Relaxed structures: Fd-3m YPt2(110) on C2/m Al2O3(100)

2 cells of YPt2(110) on 5 of Al2O3(100), with [1-10] along [001]; the film is strained by +3.9% and −4.9% in the plane and +1.5% along its normal. The learned potential PET-MAD placed the film on the substrate, for up to three pairs of terminations. DFT then relaxed up to 6 Å on each side of the interface, with the rest of the substrate held and the rest of the film rigid, and the same atoms of each slab alone.

The interface (80 Al, 120 O, 40 Pt and 20 Y atoms), relaxed in r2SCAN+rVV10:
260
Lattice="0 5.6097 0 -14.5143 0 0 0 0 50.4" pbc="T T F"
O -13.062 1.139 7.631
O -10.16 1.139 7.631
O -7.257 1.139 7.631
O -4.354 1.139 7.631
O -1.451 1.139 7.631
O -13.063 4.311 7.656
O -10.161 4.311 7.656
O -7.258 4.311 7.656
O -4.355 4.311 7.656
O -1.452 4.311 7.656
Al -11.611 5.534 7.89
Al -8.708 5.534 7.89
Al -5.805 5.534 7.89
Al -2.903 5.534 7.89
Al 0 5.534 7.89
Al -13.062 2.719 8.47
Al -10.159 2.719 8.47
Al -7.256 2.719 8.47
Al -4.354 2.719 8.47
Al -1.451 2.719 8.47
O -11.611 2.703 9.485
O -8.708 2.703 9.485
O -5.805 2.703 9.485
O -2.902 2.703 9.485
O 0.001 2.703 9.485
O -11.611 5.559 9.709
O -8.708 5.559 9.709
O -5.805 5.559 9.709
O -2.902 5.559 9.709
O 0.001 5.559 9.709
Al -13.062 5.522 10.675
Al -10.159 5.522 10.675
Al -7.257 5.522 10.675
Al -4.354 5.522 10.675
Al -1.451 5.522 10.675
Al -11.611 2.798 11.366
Al -8.708 2.798 11.366
Al -5.805 2.798 11.366
Al -2.902 2.798 11.366
Al 0.001 2.798 11.366
O -13.062 3.965 11.459
O -10.159 3.965 11.459
O -7.256 3.965 11.459
O -4.354 3.965 11.459
O -1.451 3.965 11.459
O -13.062 1.454 11.565
O -10.159 1.454 11.565
O -7.256 1.454 11.565
O -4.353 1.454 11.565
O -1.451 1.454 11.565
O -11.611 2.636 13.312
O -8.709 2.636 13.312
O -5.806 2.636 13.312
O -2.903 2.636 13.312
O 0 2.636 13.312
O -11.611 0.106 13.441
O -8.709 0.106 13.441
O -5.806 0.106 13.441
O -2.903 0.106 13.441
O 0 0.106 13.441
Al -13.063 1.284 13.482
Al -10.16 1.284 13.482
Al -7.257 1.284 13.482
Al -4.354 1.284 13.482
Al -1.451 1.284 13.482
Al -11.611 4.162 14.25
Al -8.709 4.162 14.25
Al -5.806 4.162 14.25
Al -2.903 4.162 14.25
Al 0 4.162 14.25
O -13.063 4.113 15.232
O -10.16 4.113 15.232
O -7.257 4.113 15.232
O -4.354 4.113 15.232
O -1.451 4.113 15.232
O -13.063 1.406 15.341
O -10.16 1.406 15.341
O -7.257 1.406 15.341
O -4.354 1.406 15.341
O -1.451 1.406 15.341
Al -11.611 1.357 16.323
Al -8.709 1.357 16.323
Al -5.806 1.357 16.323
Al -2.903 1.357 16.323
Al 0 1.357 16.323
Al -13.063 4.235 17.091
Al -10.16 4.235 17.091
Al -7.257 4.235 17.091
Al -4.354 4.235 17.091
Al -1.451 4.235 17.091
O -11.611 5.413 17.133
O -8.709 5.413 17.133
O -5.806 5.413 17.133
O -2.903 5.413 17.133
O 0 5.413 17.133
O -11.611 2.883 17.261
O -8.709 2.883 17.261
O -5.806 2.883 17.261
O -2.903 2.883 17.261
O 0 2.883 17.261
O -13.063 4.061 19.014
O -10.16 4.061 19.014
O -7.257 4.061 19.014
O -4.354 4.061 19.014
O -1.451 4.061 19.014
O -13.063 1.531 19.142
O -10.16 1.531 19.142
O -7.257 1.531 19.142
O -4.354 1.531 19.142
O -1.451 1.531 19.142
Al -11.611 2.709 19.184
Al -8.709 2.709 19.184
Al -5.806 2.709 19.184
Al -2.903 2.709 19.184
Al 0 2.709 19.184
Al -13.063 5.587 19.952
Al -10.16 5.587 19.952
Al -7.257 5.587 19.952
Al -4.354 5.587 19.952
Al -1.451 5.587 19.952
O -11.611 5.538 20.934
O -8.709 5.538 20.934
O -5.806 5.538 20.934
O -2.903 5.538 20.934
O 0 5.538 20.934
O -11.611 2.831 21.043
O -8.709 2.831 21.043
O -5.806 2.831 21.043
O -2.903 2.831 21.043
O 0 2.831 21.043
Al -13.063 2.782 22.025
Al -10.16 2.782 22.025
Al -7.257 2.782 22.025
Al -4.354 2.782 22.025
Al -1.451 2.782 22.025
Al -11.611 0.05 22.793
Al -8.709 0.05 22.793
Al -5.806 0.05 22.793
Al -2.903 0.05 22.793
Al 0 0.05 22.793
O -13.063 1.228 22.835
O -10.16 1.228 22.835
O -7.257 1.228 22.835
O -4.354 1.228 22.835
O -1.451 1.228 22.835
O -13.063 4.308 22.963
O -10.16 4.308 22.963
O -7.257 4.308 22.963
O -4.354 4.308 22.963
O -1.451 4.308 22.963
O -14.505 5.493 24.735
O -11.623 5.488 24.723
O -8.71 5.481 24.711
O -5.795 5.484 24.721
O -2.907 5.482 24.729
O -14.51 2.966 24.845
O -11.622 2.965 24.834
O -8.707 2.966 24.817
O -5.793 2.96 24.838
O -2.91 2.955 24.864
Al -13.065 4.141 24.899
Al -10.163 4.133 24.886
Al -7.253 4.131 24.886
Al -4.353 4.137 24.9
Al -1.452 4.131 24.902
Al -11.629 1.413 25.638
Al -8.708 1.411 25.605
Al -5.788 1.409 25.642
Al -14.498 1.42 25.66
Al -2.918 1.397 25.666
O -10.163 1.389 26.576
O -7.256 1.367 26.577
O -1.448 1.374 26.61
O -4.365 1.346 26.667
O -13.052 1.41 26.666
O -10.165 4.238 26.747
O -7.253 4.237 26.746
O -13.058 4.236 26.792
O -4.358 4.237 26.791
O -1.449 4.239 26.768
Al -8.709 4.221 27.738
Al -11.595 4.209 27.759
Al -5.822 4.221 27.755
Al -2.895 4.155 27.769
Al -0.005 4.278 27.775
Al -10.105 1.393 28.4
Al -7.313 1.421 28.402
Al -1.45 1.402 28.434
O -8.722 2.646 28.526
O -5.821 2.622 28.531
O -2.848 0.126 28.582
O -11.594 0.19 28.56
O -8.698 0.171 28.558
Al -13.068 1.43 28.559
Al -4.347 1.381 28.561
O -2.891 2.609 28.625
O -0.051 2.682 28.556
O -5.916 0.12 28.724
O -0.006 0.201 28.66
O -11.505 2.688 28.706
Pt -10.816 0.053 30.747
Pt -6.628 2.747 30.742
Pt -3.434 0.088 30.786
Pt -13.996 2.741 30.776
Y -11.278 2.843 31.217
Y -6.157 5.581 31.175
Y -13.356 0.017 31.924
Y -4.087 2.795 31.935
Pt -8.729 1.407 31.962
Pt -8.704 4.213 31.963
Pt -1.444 1.411 32.14
Pt -1.473 4.211 32.086
Pt -3.361 0.029 33.341
Pt -14.062 2.841 33.336
Pt -6.889 2.793 33.321
Pt -10.545 5.592 33.322
Y -9.68 2.685 34.525
Y -7.738 5.492 34.514
Pt -12.488 1.214 34.7
Pt -5.206 1.27 34.728
Y -2.325 2.707 34.702
Pt -12.198 4.043 34.73
Pt -4.961 4.049 34.702
Y -0.588 5.489 34.694
Pt -10.527 0.021 36.029
Pt -3.27 0.021 36.029
Pt -14.156 2.821 36.029
Pt -6.899 2.821 36.029
Y -13.238 0.02 37.398
Y -5.981 0.02 37.398
Pt -8.712 1.419 37.4
Pt -1.455 1.419 37.4
Y -11.447 2.822 37.399
Y -4.19 2.822 37.399
Pt -8.716 4.223 37.396
Pt -1.459 4.223 37.396
Pt -10.531 0.019 38.775
Pt -3.274 0.019 38.775
Pt -14.152 2.828 38.772
Pt -6.895 2.828 38.772
Y -7.836 0.011 39.994
Y -0.578 0.011 39.994
Y -9.596 2.816 39.992
Y -2.338 2.816 39.992
Pt -12.361 1.397 40.103
Pt -5.104 1.397 40.103
Pt -12.323 4.203 40.107
Pt -5.066 4.203 40.107
Pt -13.857 2.822 41.827
Pt -6.6 2.822 41.827
Pt -10.857 0.022 41.853
Pt -3.6 0.022 41.853
Pt -8.727 1.429 42.414
Pt -1.47 1.429 42.414
Pt -8.719 4.233 42.413
Pt -1.462 4.233 42.413
Y -13.42 0.023 42.797
Y -6.163 0.023 42.797
Y -11.288 2.832 42.79
Y -4.031 2.832 42.79

The strained slab of Fd-3m YPt2(110) alone (40 Pt and 20 Y atoms), relaxed in r2SCAN+rVV10:
60
Lattice="0 5.6097 0 -14.5143 0 0 0 0 25.6" pbc="T T F"
Pt -10.839 0.015 6.789
Pt -3.582 0.015 6.789
Pt -13.836 2.82 6.789
Pt -6.579 2.82 6.789
Y -13.377 0.02 7.763
Y -6.121 0.02 7.759
Y -11.296 2.824 7.758
Y -4.04 2.824 7.762
Pt -8.71 1.425 7.989
Pt -1.453 1.425 7.99
Pt -8.706 4.229 7.989
Pt -1.449 4.23 7.99
Pt -10.46 0.02 9.386
Pt -3.203 0.019 9.386
Pt -14.213 2.827 9.386
Pt -6.956 2.826 9.386
Pt -12.38 1.363 10.666
Pt -5.122 1.364 10.666
Y -9.633 2.787 10.669
Y -2.375 2.787 10.669
Pt -12.293 4.168 10.67
Pt -5.037 4.169 10.671
Y -7.783 5.591 10.668
Y -0.527 5.591 10.669
Pt -10.522 0.021 12.049
Pt -3.265 0.021 12.049
Pt -14.15 2.821 12.049
Pt -6.893 2.821 12.049
Y -13.232 0.019 13.417
Y -5.975 0.019 13.417
Pt -8.707 1.419 13.42
Pt -1.45 1.419 13.42
Y -11.442 2.821 13.419
Y -4.185 2.821 13.419
Pt -8.71 4.222 13.416
Pt -1.453 4.222 13.416
Pt -10.525 0.018 14.795
Pt -3.268 0.018 14.795
Pt -14.146 2.828 14.792
Pt -6.889 2.828 14.792
Y -7.83 0.011 16.013
Y -0.573 0.011 16.013
Y -9.59 2.816 16.011
Y -2.333 2.816 16.011
Pt -12.356 1.397 16.123
Pt -5.099 1.397 16.123
Pt -12.318 4.203 16.127
Pt -5.061 4.203 16.127
Pt -13.851 2.822 17.847
Pt -6.594 2.822 17.847
Pt -10.852 0.021 17.873
Pt -3.595 0.021 17.873
Pt -8.722 1.429 18.434
Pt -1.464 1.429 18.434
Pt -8.713 4.232 18.433
Pt -1.456 4.232 18.433
Y -13.415 0.023 18.817
Y -6.158 0.023 18.817
Y -11.282 2.831 18.81
Y -4.025 2.831 18.81

The interface (80 Al, 120 O, 40 Pt and 20 Y atoms), relaxed in r2SCAN+rVV10:
260
Lattice="0 5.6097 0 -14.5143 0 0 0 0 50.4" pbc="T T F"
O -13.062 1.139 7.138
O -10.16 1.139 7.138
O -7.257 1.139 7.138
O -4.354 1.139 7.138
O -1.451 1.139 7.138
O -13.063 4.311 7.163
O -10.161 4.311 7.163
O -7.258 4.311 7.163
O -4.355 4.311 7.163
O -1.452 4.311 7.163
Al -11.611 5.534 7.397
Al -8.708 5.534 7.397
Al -5.805 5.534 7.397
Al -2.903 5.534 7.397
Al 0 5.534 7.397
Al -13.062 2.719 7.977
Al -10.159 2.719 7.977
Al -7.256 2.719 7.977
Al -4.354 2.719 7.977
Al -1.451 2.719 7.977
O -11.611 2.703 8.992
O -8.708 2.703 8.992
O -5.805 2.703 8.992
O -2.902 2.703 8.992
O 0.001 2.703 8.992
O -11.611 5.559 9.216
O -8.708 5.559 9.216
O -5.805 5.559 9.216
O -2.902 5.559 9.216
O 0.001 5.559 9.216
Al -13.062 5.522 10.182
Al -10.159 5.522 10.182
Al -7.257 5.522 10.182
Al -4.354 5.522 10.182
Al -1.451 5.522 10.182
Al -11.611 2.798 10.874
Al -8.708 2.798 10.874
Al -5.805 2.798 10.874
Al -2.902 2.798 10.874
Al 0.001 2.798 10.874
O -13.062 3.965 10.966
O -10.159 3.965 10.966
O -7.256 3.965 10.966
O -4.354 3.965 10.966
O -1.451 3.965 10.966
O -13.062 1.454 11.071
O -10.159 1.454 11.071
O -7.256 1.454 11.071
O -4.353 1.454 11.071
O -1.451 1.454 11.071
O -11.611 2.636 12.82
O -8.709 2.636 12.82
O -5.806 2.636 12.82
O -2.903 2.636 12.82
O 0 2.636 12.82
O -11.611 0.106 12.948
O -8.709 0.106 12.948
O -5.806 0.106 12.948
O -2.903 0.106 12.948
O 0 0.106 12.948
Al -13.063 1.284 12.99
Al -10.16 1.284 12.99
Al -7.257 1.284 12.99
Al -4.354 1.284 12.99
Al -1.451 1.284 12.99
Al -11.611 4.162 13.758
Al -8.709 4.162 13.758
Al -5.806 4.162 13.758
Al -2.903 4.162 13.758
Al 0 4.162 13.758
O -13.063 4.113 14.739
O -10.16 4.113 14.739
O -7.257 4.113 14.739
O -4.354 4.113 14.739
O -1.451 4.113 14.739
O -13.063 1.406 14.848
O -10.16 1.406 14.848
O -7.257 1.406 14.848
O -4.354 1.406 14.848
O -1.451 1.406 14.848
Al -11.611 1.357 15.83
Al -8.709 1.357 15.83
Al -5.806 1.357 15.83
Al -2.903 1.357 15.83
Al 0 1.357 15.83
Al -13.063 4.235 16.598
Al -10.16 4.235 16.598
Al -7.257 4.235 16.598
Al -4.354 4.235 16.598
Al -1.451 4.235 16.598
O -11.611 5.413 16.64
O -8.709 5.413 16.64
O -5.806 5.413 16.64
O -2.903 5.413 16.64
O 0 5.413 16.64
O -11.611 2.883 16.768
O -8.709 2.883 16.768
O -5.806 2.883 16.768
O -2.903 2.883 16.768
O 0 2.883 16.768
O -13.063 4.061 18.521
O -10.16 4.061 18.521
O -7.257 4.061 18.521
O -4.354 4.061 18.521
O -1.451 4.061 18.521
O -13.063 1.531 18.649
O -10.16 1.531 18.649
O -7.257 1.531 18.649
O -4.354 1.531 18.649
O -1.451 1.531 18.649
Al -11.611 2.709 18.691
Al -8.709 2.709 18.691
Al -5.806 2.709 18.691
Al -2.903 2.709 18.691
Al 0 2.709 18.691
Al -13.063 5.587 19.459
Al -10.16 5.587 19.459
Al -7.257 5.587 19.459
Al -4.354 5.587 19.459
Al -1.451 5.587 19.459
O -11.611 5.538 20.441
O -8.709 5.538 20.441
O -5.806 5.538 20.441
O -2.903 5.538 20.441
O 0 5.538 20.441
O -11.611 2.831 20.55
O -8.709 2.831 20.55
O -5.806 2.831 20.55
O -2.903 2.831 20.55
O 0 2.831 20.55
Al -13.063 2.782 21.532
Al -10.16 2.782 21.532
Al -7.257 2.782 21.532
Al -4.354 2.782 21.532
Al -1.451 2.782 21.532
Al -11.611 0.05 22.3
Al -8.709 0.05 22.3
Al -5.806 0.05 22.3
Al -2.903 0.05 22.3
Al 0 0.05 22.3
O -13.063 1.228 22.342
O -10.16 1.228 22.342
O -7.257 1.228 22.342
O -4.354 1.228 22.342
O -1.451 1.228 22.342
O -13.063 4.308 22.47
O -10.16 4.308 22.47
O -7.257 4.308 22.47
O -4.354 4.308 22.47
O -1.451 4.308 22.47
O -11.611 5.484 24.226
O -8.709 5.489 24.229
O -5.807 5.481 24.245
O -2.914 5.479 24.23
O 0 5.483 24.225
O -11.609 2.97 24.329
O -8.709 2.964 24.317
O -2.92 2.954 24.334
O -0.006 2.961 24.312
O -5.804 2.954 24.375
Al -13.072 4.131 24.393
Al -10.155 4.136 24.4
Al -7.261 4.13 24.412
Al -4.356 4.132 24.417
Al -1.461 4.125 24.404
Al -11.618 1.414 25.12
Al -8.708 1.422 25.131
Al -2.922 1.405 25.144
Al -0.005 1.415 25.124
Al -5.805 1.396 25.185
O -13.063 1.414 26.097
O -10.167 1.406 26.098
O -7.276 1.391 26.132
O -1.46 1.387 26.086
O -4.349 1.359 26.164
O -13.075 4.216 26.26
O -10.147 4.229 26.276
O -7.286 4.21 26.285
O -4.345 4.217 26.309
O -1.462 4.198 26.265
Al -11.618 4.218 27.224
Al -8.717 4.225 27.323
Al -5.824 4.162 27.263
Al -2.885 4.176 27.307
Al -0.012 4.211 27.272
Al -13.128 1.393 27.943
Al -10.152 1.419 27.924
Al -1.422 1.414 27.912
O -11.617 0.214 27.966
O -5.913 0.154 28.011
Al -4.311 1.294 28.032
Al -7.3 1.423 27.981
O -0.018 0.174 28.061
O -8.73 2.636 28.109
O -0.002 2.642 28.088
O -2.775 0.129 28.156
O -8.758 0.174 28.203
O -2.913 2.614 28.171
O -11.606 2.721 28.227
O -5.804 2.656 28.218
Pt -12.296 0.216 30.197
Pt -5.249 0.201 30.201
Y -11.843 2.976 30.66
Y -4.708 2.986 30.66
Y -2.594 0.152 31.218
Y -9.762 0.176 31.401
Pt -14.475 1.57 31.477
Pt -14.367 4.318 31.542
Pt -7.218 1.626 31.599
Pt -7.145 4.353 31.646
Pt -9.419 3.009 32.036
Pt -2.135 2.99 31.985
Pt -12.485 0.254 32.736
Pt -5.186 0.276 32.746
Y -13.234 3.045 33.916
Y -0.601 0.235 34.03
Pt -3.262 1.645 34.025
Y -5.933 3.049 33.951
Pt -10.516 4.444 34.024
Pt -3.224 4.457 33.956
Y -7.807 0.231 34.134
Pt -10.541 1.631 34.055
Pt -8.651 3.026 35.29
Pt -1.396 3.039 35.296
Pt -12.358 0.2 35.38
Pt -5.062 0.191 35.386
Y -9.637 0.219 36.745
Y -2.38 0.219 36.745
Pt -14.163 1.619 36.743
Pt -6.906 1.619 36.743
Y -11.428 3.026 36.744
Y -4.171 3.026 36.744
Pt -14.159 4.426 36.747
Pt -6.902 4.426 36.747
Pt -12.296 0.225 38.025
Pt -5.039 0.225 38.025
Pt -8.66 3.022 38.185
Pt -1.403 3.022 38.185
Y -7.838 0.212 39.393
Y -0.581 0.212 39.393
Pt -10.515 1.611 39.442
Pt -3.258 1.611 39.442
Pt -10.539 4.409 39.432
Pt -3.282 4.409 39.432
Y -13.234 3.017 39.496
Y -5.976 3.017 39.496
Pt -12.454 0.217 40.686
Pt -5.197 0.217 40.686
Pt -9.313 3.029 41.383
Pt -2.056 3.029 41.383
Pt -14.357 1.659 41.887
Pt -7.1 1.659 41.887
Pt -14.361 4.399 41.888
Pt -7.104 4.399 41.888
Y -9.739 0.225 42.194
Y -2.482 0.225 42.194
Y -11.834 3.034 42.684
Y -4.577 3.034 42.684
Pt -12.263 0.228 43.284
Pt -5.006 0.228 43.284

The strained slab of Fd-3m YPt2(110) alone (40 Pt and 20 Y atoms), relaxed in r2SCAN+rVV10:
60
Lattice="0 5.6097 0 -14.5143 0 0 0 0 26.88" pbc="T T F"
Pt -12.382 0.209 6.893
Pt -5.124 0.209 6.893
Y -11.919 3.013 7.483
Y -4.661 3.014 7.487
Y -9.86 0.208 8.013
Y -2.602 0.209 8.014
Pt -14.46 1.64 8.31
Pt -7.203 1.639 8.311
Pt -14.459 4.387 8.312
Pt -7.203 4.386 8.312
Pt -9.429 3.013 8.766
Pt -2.17 3.014 8.769
Pt -12.538 0.211 9.481
Pt -5.281 0.209 9.481
Pt -10.588 1.611 10.743
Pt -3.334 1.613 10.742
Y -13.304 3.013 10.677
Y -6.048 3.013 10.678
Pt -10.591 4.414 10.74
Pt -3.333 4.416 10.742
Y -7.918 0.208 10.806
Y -0.661 0.208 10.806
Pt -8.735 3.015 12.035
Pt -1.478 3.014 12.035
Pt -12.396 0.207 12.113
Pt -5.139 0.207 12.113
Y -9.709 0.207 13.47
Y -2.452 0.207 13.47
Pt -14.235 1.607 13.467
Pt -6.978 1.607 13.467
Y -11.5 3.015 13.469
Y -4.243 3.015 13.469
Pt -14.231 4.414 13.471
Pt -6.974 4.414 13.471
Pt -12.368 0.214 14.749
Pt -5.111 0.214 14.749
Pt -8.732 3.01 14.91
Pt -1.475 3.01 14.91
Y -7.91 0.2 16.118
Y -0.653 0.2 16.118
Pt -10.587 1.599 16.167
Pt -3.33 1.599 16.167
Y -13.306 3.005 16.22
Y -6.049 3.005 16.22
Pt -10.611 4.397 16.157
Pt -3.354 4.397 16.157
Pt -12.526 0.205 17.411
Pt -5.269 0.205 17.411
Pt -9.385 3.018 18.107
Pt -2.128 3.018 18.107
Pt -14.429 1.647 18.611
Pt -7.172 1.647 18.611
Pt -14.434 4.388 18.612
Pt -7.176 4.388 18.612
Y -9.811 0.213 18.919
Y -2.554 0.213 18.919
Y -11.906 3.022 19.408
Y -4.649 3.022 19.408
Pt -12.335 0.216 20.008
Pt -5.078 0.216 20.008

The interface (80 Al, 120 O, 40 Pt and 20 Y atoms), relaxed in r2SCAN+rVV10:
260
Lattice="0 5.6097 0 -14.5143 0 0 0 0 50.4" pbc="T T F"
O -13.062 1.139 7.429
O -10.16 1.139 7.429
O -7.257 1.139 7.429
O -4.354 1.139 7.429
O -1.451 1.139 7.429
O -13.063 4.311 7.454
O -10.161 4.311 7.454
O -7.258 4.311 7.454
O -4.355 4.311 7.454
O -1.452 4.311 7.454
Al -11.611 5.534 7.687
Al -8.708 5.534 7.687
Al -5.805 5.534 7.687
Al -2.903 5.534 7.687
Al 0 5.534 7.687
Al -13.062 2.719 8.267
Al -10.159 2.719 8.267
Al -7.256 2.719 8.267
Al -4.354 2.719 8.267
Al -1.451 2.719 8.267
O -11.611 2.703 9.283
O -8.708 2.703 9.283
O -5.805 2.703 9.283
O -2.902 2.703 9.283
O 0.001 2.703 9.283
O -11.611 5.559 9.506
O -8.708 5.559 9.506
O -5.805 5.559 9.506
O -2.902 5.559 9.506
O 0.001 5.559 9.506
Al -13.062 5.522 10.473
Al -10.159 5.522 10.473
Al -7.257 5.522 10.473
Al -4.354 5.522 10.473
Al -1.451 5.522 10.473
Al -11.611 2.798 11.164
Al -8.708 2.798 11.164
Al -5.805 2.798 11.164
Al -2.902 2.798 11.164
Al 0.001 2.798 11.164
O -13.062 3.965 11.257
O -10.159 3.965 11.257
O -7.256 3.965 11.257
O -4.354 3.965 11.257
O -1.451 3.965 11.257
O -13.062 1.454 11.362
O -10.159 1.454 11.362
O -7.256 1.454 11.362
O -4.353 1.454 11.362
O -1.451 1.454 11.362
O -11.611 2.636 13.11
O -8.709 2.636 13.11
O -5.806 2.636 13.11
O -2.903 2.636 13.11
O 0 2.636 13.11
O -11.611 0.106 13.238
O -8.709 0.106 13.238
O -5.806 0.106 13.238
O -2.903 0.106 13.238
O 0 0.106 13.238
Al -13.063 1.284 13.28
Al -10.16 1.284 13.28
Al -7.257 1.284 13.28
Al -4.354 1.284 13.28
Al -1.451 1.284 13.28
Al -11.611 4.162 14.048
Al -8.709 4.162 14.048
Al -5.806 4.162 14.048
Al -2.903 4.162 14.048
Al 0 4.162 14.048
O -13.063 4.113 15.03
O -10.16 4.113 15.03
O -7.257 4.113 15.03
O -4.354 4.113 15.03
O -1.451 4.113 15.03
O -13.063 1.406 15.139
O -10.16 1.406 15.139
O -7.257 1.406 15.139
O -4.354 1.406 15.139
O -1.451 1.406 15.139
Al -11.611 1.357 16.12
Al -8.709 1.357 16.12
Al -5.806 1.357 16.12
Al -2.903 1.357 16.12
Al 0 1.357 16.12
Al -13.063 4.235 16.889
Al -10.16 4.235 16.889
Al -7.257 4.235 16.889
Al -4.354 4.235 16.889
Al -1.451 4.235 16.889
O -11.611 5.413 16.93
O -8.709 5.413 16.93
O -5.806 5.413 16.93
O -2.903 5.413 16.93
O 0 5.413 16.93
O -11.611 2.883 17.059
O -8.709 2.883 17.059
O -5.806 2.883 17.059
O -2.903 2.883 17.059
O 0 2.883 17.059
O -13.063 4.061 18.812
O -10.16 4.061 18.812
O -7.257 4.061 18.812
O -4.354 4.061 18.812
O -1.451 4.061 18.812
O -13.063 1.531 18.94
O -10.16 1.531 18.94
O -7.257 1.531 18.94
O -4.354 1.531 18.94
O -1.451 1.531 18.94
Al -11.611 2.709 18.982
Al -8.709 2.709 18.982
Al -5.806 2.709 18.982
Al -2.903 2.709 18.982
Al 0 2.709 18.982
Al -13.063 5.587 19.75
Al -10.16 5.587 19.75
Al -7.257 5.587 19.75
Al -4.354 5.587 19.75
Al -1.451 5.587 19.75
O -11.611 5.538 20.732
O -8.709 5.538 20.732
O -5.806 5.538 20.732
O -2.903 5.538 20.732
O 0 5.538 20.732
O -11.611 2.831 20.841
O -8.709 2.831 20.841
O -5.806 2.831 20.841
O -2.903 2.831 20.841
O 0 2.831 20.841
Al -13.063 2.782 21.822
Al -10.16 2.782 21.822
Al -7.257 2.782 21.822
Al -4.354 2.782 21.822
Al -1.451 2.782 21.822
Al -11.611 0.05 22.59
Al -8.709 0.05 22.59
Al -5.806 0.05 22.59
Al -2.903 0.05 22.59
Al 0 0.05 22.59
O -13.063 1.228 22.632
O -10.16 1.228 22.632
O -7.257 1.228 22.632
O -4.354 1.228 22.632
O -1.451 1.228 22.632
O -13.063 4.308 22.76
O -10.16 4.308 22.76
O -7.257 4.308 22.76
O -4.354 4.308 22.76
O -1.451 4.308 22.76
O -11.619 5.485 24.512
O -8.701 5.489 24.525
O -5.812 5.482 24.529
O -2.904 5.477 24.499
O -0.001 5.497 24.538
O -11.618 2.968 24.621
O -8.702 2.966 24.639
O -2.909 2.97 24.599
O -5.813 2.954 24.665
O -0.001 2.966 24.661
Al -13.062 4.141 24.695
Al -10.161 4.134 24.694
Al -7.261 4.138 24.704
Al -4.361 4.132 24.691
Al -1.455 4.137 24.688
Al -11.64 1.413 25.414
Al -8.679 1.416 25.449
Al -2.902 1.412 25.365
Al -14.505 1.418 25.49
Al -5.836 1.396 25.474
O -10.172 1.384 26.354
O -4.326 1.361 26.368
O -1.5 1.385 26.396
O -13.042 1.4 26.458
O -7.266 1.365 26.484
O -10.168 4.24 26.567
O -7.267 4.23 26.588
O -4.338 4.237 26.57
O -1.488 4.231 26.559
O -13.045 4.254 26.568
Al -0.008 4.231 27.525
Al -8.719 4.192 27.573
Al -5.805 4.2 27.563
Al -2.907 4.192 27.576
Al -11.611 4.279 27.573
Al -10.163 1.443 28.132
Al -4.383 1.32 28.157
Al -1.418 1.472 28.218
O -5.785 0.161 28.343
O -0.072 0.173 28.349
O -8.731 2.601 28.327
O -0.02 2.659 28.286
O -11.583 0.239 28.404
Al -13.128 1.374 28.389
O -5.689 2.654 28.443
Al -7.233 1.419 28.469
O -2.973 2.624 28.476
O -11.557 2.745 28.544
O -8.838 0.099 28.553
O -2.867 0.126 28.552
Y -11.532 2.855 30.925
Y -4.241 2.869 30.905
Y -9.395 5.559 30.916
Pt -14.061 1.434 31.045
Y -2.233 5.579 30.956
Pt -6.914 1.389 31.103
Pt -14.124 4.242 31.232
Pt -6.794 4.194 31.273
Pt -12.06 0.065 32.005
Pt -4.812 0.158 32.001
Pt -1.625 2.722 31.962
Pt -8.917 2.807 31.965
Pt -3.357 4.054 33.516
Pt -10.294 1.214 33.613
Y -13.255 2.689 33.648
Pt -10.658 4.016 33.593
Pt -3.042 1.238 33.658
Y -5.961 2.745 33.683
Y -7.704 5.509 33.693
Y -0.446 5.48 33.682
Pt -12.268 0.035 34.931
Pt -5.017 0.004 34.92
Pt -8.664 2.855 34.918
Pt -1.409 2.884 34.924
Y -9.573 0.023 36.303
Y -2.315 0.023 36.303
Pt -14.098 1.423 36.3
Pt -6.841 1.423 36.3
Y -11.363 2.83 36.302
Y -4.106 2.83 36.302
Pt -14.095 4.23 36.304
Pt -6.838 4.23 36.304
Pt -12.281 0.027 37.672
Pt -5.024 0.027 37.672
Pt -8.652 2.827 37.672
Pt -1.395 2.827 37.672
Y -7.758 0.025 39.04
Y -0.501 0.025 39.04
Pt -10.465 1.425 39.04
Pt -3.208 1.425 39.04
Y -13.175 2.829 39.043
Y -5.918 2.829 39.043
Pt -10.469 4.229 39.039
Pt -3.212 4.229 39.039
Pt -12.329 0.024 40.322
Pt -5.072 0.024 40.322
Pt -8.606 2.828 40.325
Pt -1.349 2.828 40.325
Pt -14.097 1.425 41.714
Pt -6.839 1.425 41.714
Pt -14.094 4.232 41.712
Pt -6.837 4.232 41.712
Y -9.414 0.02 42.031
Y -2.157 0.02 42.031
Y -11.525 2.826 42.036
Y -4.268 2.826 42.036
Pt -11.974 0.022 42.938
Pt -4.717 0.022 42.938
Pt -8.965 2.831 42.939
Pt -1.708 2.831 42.939
